Relaxed structures from a DFT study of C on Si's site next to Mg on Si's site in SiO2 (P3221)

They can include metastable forms, forms that only their symmetry keeps from distorting, and reference structures, such as a clean host or a free molecule. Many lattices were held, and may come from another functional. Learned potentials proposed many of the starting structures, and made any amorphous part.

A supercell with the defect (1 C, 1 Mg, 96 O and 46 Si atoms, charge -2), relaxed in r2SCAN:
144
Lattice="-12.2981 4.2602 0 -2.4596 -12.7805 0 7.3788 4.2602 10.8321" pbc="T T T"
C -13.574 -6.146 0.026
Si -8.513 2.34 0.051
O -12.232 -5.933 0.499
O -4.533 -10.233 0.563
O -9.539 -1.786 0.602
O -4.61 -1.75 0.62
O -6.971 2.379 0.608
O -7.218 -6.032 0.714
O -2.22 -5.994 0.723
O -11.944 2.396 0.656
O -4.71 -6.773 1.089
O -9.758 -6.672 1.072
O -2.133 -2.537 1.11
O -1.996 -10.825 1.221
O -7.073 -2.511 1.158
O -12.021 -2.427 1.155
O -9.43 1.662 1.247
O -4.502 1.735 1.189
Si -3.512 -10.675 1.74
Si -11.244 -6.436 1.676
Si -6.133 -6.513 1.804
Si -1.166 -6.483 1.845
Si -8.545 -2.273 1.778
Si -3.571 -2.233 1.768
Si -10.905 1.949 1.814
Si -5.998 1.922 1.786
O -9.079 -3.649 2.422
O -1.579 0.713 2.387
O -6.608 -7.896 2.484
O -11.642 -7.779 2.474
O -1.664 -7.838 2.545
O -4.128 -3.579 2.459
O -6.514 0.541 2.452
O -11.438 0.575 2.487
O -11.105 -5.27 2.822
O -3.59 -9.575 2.933
O -5.997 -5.362 2.926
O -8.478 -1.146 2.934
O -3.449 -1.067 2.879
O -1.077 -5.358 3.001
O 1.401 -1.178 2.979
O -5.974 3.041 2.955
Si -10.08 -4.26 3.541
Si -2.522 0.079 3.538
Si -7.56 -8.558 3.61
Si -5.068 -4.23 3.606
Si -0.118 -4.235 3.642
Si -7.53 -0.012 3.583
Si -10.006 4.258 3.63
Si -2.643 -8.486 3.651
O -8.572 -7.457 4.207
O -1.04 -3.055 4.232
O -8.463 1.152 4.198
O -3.483 1.187 4.216
O -3.587 -7.38 4.337
O -10.908 -3.066 4.251
O -6.019 -3.1 4.254
O 1.322 1.056 4.374
O -9.182 -4.97 4.68
O -4.126 -4.871 4.738
O -1.58 -0.539 4.694
O -1.716 -9.179 4.78
O 0.776 -4.854 4.844
O -6.658 -0.617 4.792
O -8.996 3.636 4.751
O -4.185 3.631 4.799
Si -8.581 -6.309 5.351
Si -6.051 -1.975 5.424
Si -1.128 -1.924 5.388
Si -8.523 2.232 5.402
Si -3.616 2.259 5.421
Si -3.676 -6.228 5.485
Si 1.312 -6.25 5.456
Si 1.275 2.246 5.462
O -7.103 -6.08 5.917
O 0.334 -1.712 6.047
O -4.577 -1.643 5.959
O -2.187 -6.019 6.084
O -9.539 -1.751 6.131
O -7.08 2.358 6.112
O -2.163 2.546 6.064
O 2.745 2.517 6.074
O 2.744 -2.521 6.547
O -2.134 -2.381 6.538
O 0.28 -6.787 6.58
O -4.695 -6.697 6.629
O -7.049 -2.474 6.595
O -4.605 1.691 6.571
O -7.094 5.994 6.556
O 0.29 1.806 6.664
Si -6.205 -6.506 7.239
Si -1.181 -6.533 7.232
Si -3.647 -2.295 7.157
Si 1.298 -2.265 7.214
Si 3.765 1.998 7.219
Si -8.492 -2.259 7.27
Si -6.051 1.878 7.274
Si -1.192 2.047 7.258
O -4.193 -3.665 7.641
O -4.234 4.758 7.68
O -9.031 -3.664 7.85
O 3.227 0.613 7.848
O -1.702 -7.919 7.873
O 0.753 -3.635 7.864
O -1.734 0.658 7.851
O -6.489 0.494 7.987
O -3.581 -1.147 8.327
O -6.387 -5.54 8.449
O -1.074 -5.428 8.4
O 1.383 -1.161 8.394
O -6.013 3.016 8.422
O 3.866 3.098 8.396
O -1.147 3.156 8.43
O 3.87 -5.429 8.461
Si -5.067 4.223 8.948
Si 2.367 -8.546 9.033
Si -0.169 -4.268 9.041
Si -2.675 -0.014 8.985
Si 2.305 0.001 9.024
Mg -5.275 -4.155 9.128
Si -0.202 4.309 9.061
Si -7.461 -0.081 9.168
O -6.007 5.345 9.634
O 1.427 -7.395 9.669
O -1.101 -3.136 9.694
O 3.897 -3.106 9.66
O -3.605 1.121 9.666
O 1.371 1.149 9.662
O -1.099 5.472 9.685
O -6.303 -2.7 9.88
O -1.685 -0.603 10.124
O -4.093 3.653 10.117
O 0.79 -4.892 10.187
O 3.244 -0.611 10.186
O 0.753 3.649 10.199
O 5.746 3.608 10.199
O -4.117 -4.774 10.488
O -6.688 -0.565 10.521
Si 1.369 -6.261 10.819
Si -1.269 -1.993 10.822
Si 3.748 -2.006 10.829
Si 6.294 2.21 10.795
Si -3.631 2.27 10.8
Si 1.301 2.273 10.826
